Crystal record: Ca2Bi2TeSe3Br2 (Cm)

This crystal was built from CaBiS2Br (C2/m; itself a constructed crystal) by replacing S by Se, then replacing 25% of the Se by Te in an ordered pattern.

Method
Structure relaxed by r2SCAN in the program VASP. Also run on that structure: the hybrid HSE06 (VASP). Relaxed separately: PBEsol (VASP).

Computing times, on virtual CPUs of a shared Intel Xeon server
Method | k-points | One run
r2SCAN (VASP) | 7×7×3 | not given
r2SCAN (GPAW) | 7×7×3 | 6.9 min on 8 CPUs
PBEsol (VASP) | 7×7×3 | not given
r2SCAN+D3(BJ) (VASP) | 7×7×3 | not given
TM (VASP) | 7×7×3 | not given
HSE06 (VASP) | 4×4×2 | not given
One run is the wall time to compute the 10-atom cell from scratch, at fixed geometry with those k-points, plus any analysis of its bands, orbitals and charges, which differs between methods.

Spin-orbit coupling is left out of the properties listed below, though the crystal holds Bi and Te. The formation energy's elemental references include the Br2 molecule.

Structure
The crystal is monoclinic (Cm). Its primitive cell in extended XYZ format, in Å:
10
Lattice="-2.1076 -7.0286 0.0554 2.1076 -7.0286 0.0554 0 -0.5793 10.9541" pbc="T T T"
Te 0 -1.773 8.191
Se 0 -12.755 2.852
Se 0 -5.686 10.484
Se 0 -9.113 0.682
Ca 0 -0.03 0.16
Ca 0 -14.243 5.428
Br 0 -5.631 6.55
Br 0 -8.927 4.395
Bi 0 -4.012 1.999
Bi 0 -10.721 9.107

Stability
At 0 K, the machine-learned potential PET-OMat-S+D3(BJ) finds no imaginary vibration in a supercell of 40 atoms.

Properties
Property | r2SCAN | HSE06 | PBEsol
Band gap (eV) | 1.85 | 2.20 | 1.52
Formation energy (eV/atom) | −1.330 | n/a | −1.158
Volume per atom (Å³) | 32.44 | n/a | 30.99
Harmonic-mean electron mass (m_e) | 0.303 | n/a | 0.250
Harmonic-mean hole mass (m_e) | 2.09 | n/a | 2.50

In r2SCAN the gap is indirect; the valence edge is mainly Se p and Te p; the conduction edge is mainly Bi p.